Relaxed surfaces of SbPO5 (C2/c)

Miller indices refer to the conventional cell with roughly a = 6.8 Å, b = 8.0 Å, c = 7.3 Å, beta = 115.9°. A slab's termination, or an adsorbate's site, needn't be the most stable one. Unless it was free, the lattice is the bulk crystal's, which may come from another functional.

A (110) slab (30 O, 6 P and 6 Sb atoms), relaxed in r2SCAN:
42
Lattice="5.2819 0 0 -1.9881 6.7736 0 0 0 30.1311" pbc="T T F"
O -0.409 2.662 7.098
P -0.638 3.235 8.408
O 3.286 4.047 8.521
O 0.437 4.251 8.942
O 4.581 2.158 9.598
O 2.105 6.277 9.605
Sb 2.071 4.359 10
Sb 3.215 1.016 10.326
O 1.981 2.451 10.459
O -0.362 6.698 10.88
O 3.627 4.594 11.334
O 0.89 4.63 11.622
P -0.432 5.413 11.745
O 4.044 0.918 12.085
O -0.598 5.834 13.221
P 3.742 1.415 13.505
O 2.395 2.156 13.496
O -0.419 2.378 13.895
O 3.711 0.216 14.457
O 1.291 4.343 14.67
Sb 1.19 2.478 15.066
Sb 0.196 5.864 15.066
O 1.089 0.613 15.461
O -1.331 4.739 15.674
O 2.8 2.577 16.236
O -0.014 2.799 16.635
P 3.92 3.54 16.626
O 0.99 5.895 16.91
O 3.619 4.037 18.046
P 0.825 6.316 18.386
O 1.49 0.325 18.509
O 4.035 0.361 18.797
O 0.754 5.031 19.251
O 0.399 2.504 19.672
Sb -0.835 3.939 19.805
Sb 0.31 0.596 20.131
O 3.081 2.797 20.533
O 3.569 5.451 20.526
O 1.944 0.704 21.189
O 4.376 0.908 21.61
P 3.019 1.72 21.724
O 2.789 2.293 23.033

A (11-2) slab (40 O, 8 P and 8 Sb atoms), relaxed in r2SCAN:
56
Lattice="5.2819 0 0 1.4669 10.2405 0 0 0 27.9025" pbc="T T F"
O 4.944 7.679 7.345
O 3.494 7.843 7.367
O 1.636 0.07 8.162
P 3.079 8.868 8.563
O 1.611 5.709 8.928
O 1.645 8.489 8.942
Sb 2.212 2.058 8.998
O 4.139 5.696 9.042
Sb 5.491 7.141 9.214
O 4.084 8.508 9.664
P 2.854 5.296 9.781
O 2.9 3.801 9.976
O 0.588 2.317 10.207
O 3.169 1.059 10.338
O 2.828 6.005 11.149
O 5.603 7.083 11.103
O 5.8 4.411 11.638
P 0.576 2.876 11.651
O 5.996 9.757 12.098
Sb 3.182 0.984 12.249
O 3.214 9.834 12.171
O 1.824 2.425 12.425
O 4.607 2.373 12.376
Sb 1.296 6.101 12.411
P 1.963 9.365 12.911
O 2.041 7.845 13.087
O 4.998 6.297 13.603
O 2.288 5.156 13.731
O 3.155 0.935 14.172
O 1.912 10.034 14.3
O 4.869 8.487 14.816
P 4.947 6.966 14.992
O 0.836 3.718 15.527
O 3.619 3.666 15.477
Sb 5.614 10.23 15.491
Sb 2.261 5.107 15.654
O 3.696 6.497 15.731
O 6.196 6.575 15.804
O 4.925 1.68 16.264
P 4.867 3.215 16.251
O 2.615 0.086 16.754
O 6.589 9.249 16.8
O 2.274 5.032 17.565
O 4.855 3.774 17.696
O 2.543 2.29 17.926
P 2.589 0.795 18.122
O 2.826 7.823 18.238
Sb 1.419 9.191 18.688
O 1.304 0.394 18.86
Sb 3.231 4.032 18.905
O 3.833 0.382 18.975
O 5.265 7.843 18.961
P 3.831 7.463 19.339
O 3.807 6.021 19.741
O 3.416 8.489 20.536
O 1.966 8.652 20.557

A (100) slab (40 O, 8 P and 8 Sb atoms), relaxed in r2SCAN:
56
Lattice="7.0593 0 0 0 8.0898 0 0 0 25.6836" pbc="T T F"
O 1.227 0.553 7.035
O 4.756 7.537 7.035
O 2.998 2.25 7.693
O 6.528 5.84 7.693
O 5.383 3.344 8.005
O 1.853 4.746 8.005
P 1.758 1.341 8.129
P 5.288 6.749 8.129
Sb 3.583 3.949 8.426
Sb 0.053 4.141 8.426
O 0.718 2.36 8.799
O 4.248 5.73 8.799
O 2.314 0.556 9.368
O 5.844 7.534 9.368
O 3.258 3.633 10.316
O 6.788 4.456 10.316
O 4.894 1.817 10.718
O 1.364 6.273 10.718
Sb 2.012 0.017 11.223
Sb 5.542 8.073 11.223
O 0.242 0.736 11.285
O 3.772 7.354 11.285
P 3.802 2.662 11.399
P 0.272 5.428 11.399
O 2.653 1.789 11.911
O 6.183 6.301 11.911
O 4.385 3.508 12.52
O 0.855 4.582 12.52
O 5.271 0.537 13.163
O 1.741 7.553 13.163
O 7.003 2.256 13.772
O 3.473 5.834 13.772
P 5.854 1.383 14.284
P 2.324 6.707 14.284
O 2.355 3.309 14.399
O 5.884 4.781 14.399
Sb 0.585 4.028 14.461
Sb 4.114 4.062 14.461
O 4.762 2.228 14.966
O 1.233 5.862 14.966
O 6.398 0.411 15.368
O 2.868 7.678 15.368
O 0.283 3.489 16.316
O 3.812 4.601 16.316
O 1.878 1.685 16.884
O 5.408 6.405 16.884
Sb 6.073 0.096 17.258
Sb 2.543 7.994 17.258
P 0.838 2.704 17.555
P 4.368 5.386 17.555
O 4.273 0.701 17.678
O 0.744 7.388 17.678
O 6.658 1.795 17.991
O 3.128 6.295 17.991
O 1.37 3.492 18.649
O 4.9 4.598 18.649

A (22-1) slab (40 O, 8 P and 8 Sb atoms), relaxed in r2SCAN with the first 19 atoms held:
56
Lattice="5.2819 0 0 0.3922 12.7012 0 0 0 26.4902" pbc="T T F"
O 1.743 12.121 11.552
O 3.952 5.58 11.667
Sb 1.19 3.223 11.945
O 3.71 0.866 12.224
O 1.029 7.026 12.339
O 2.737 3.877 13.04
P 3.917 4.85 13.023
O 1.128 1.677 13.065
Sb 2.184 0.096 13.245
O 5.231 4.079 13.246
O 4.812 8.814 13.244
O 3.633 11.216 13.426
P 0.844 8.042 13.468
O 2.024 9.016 13.451
O 3.731 5.866 14.151
O 1.051 12.027 14.267
Sb 3.57 9.669 14.545
O 0.808 7.312 14.823
O 3.017 0.771 14.938
O 2.702 0.988 6.827
O 1.934 6.849 7.016
O 0.312 8.568 7.953
P 1.677 7.784 8.094
O 4.49 11.006 8.099
Sb 3.435 12.567 8.171
O 2.741 8.924 8.3
O 1.842 11.891 9.083
Sb 4.395 9.41 9.234
O 1.598 7.091 9.542
O 3.964 0.61 9.734
O 4.276 7.786 10.317
O 0.66 10.123 10.395
P 1.852 11.085 10.438
O 2.432 2.37 10.613
O 3.202 10.345 10.56
O 1.173 4.748 10.73
Sb 0.241 6.411 10.721
O 4.919 2.59 10.847
P 3.749 1.613 10.897
O 5.186 10.198 15.521
O 3.526 8.085 15.745
P 1 11.325 15.682
O 1.65 2.569 15.822
O 4.184 2.812 15.814
Sb 4.506 6.49 15.82
O 2.34 10.478 15.82
P 3.01 1.744 16.143
O 0.534 5.162 16.12
O 0.804 12.255 16.785
O 3.214 5.601 16.948
Sb 0.385 3.438 16.985
O 3.108 1.223 17.493
O 1.877 3.897 18.195
O 4.434 3.901 18.41
P 3.126 4.826 18.366
O 3.088 5.715 19.511
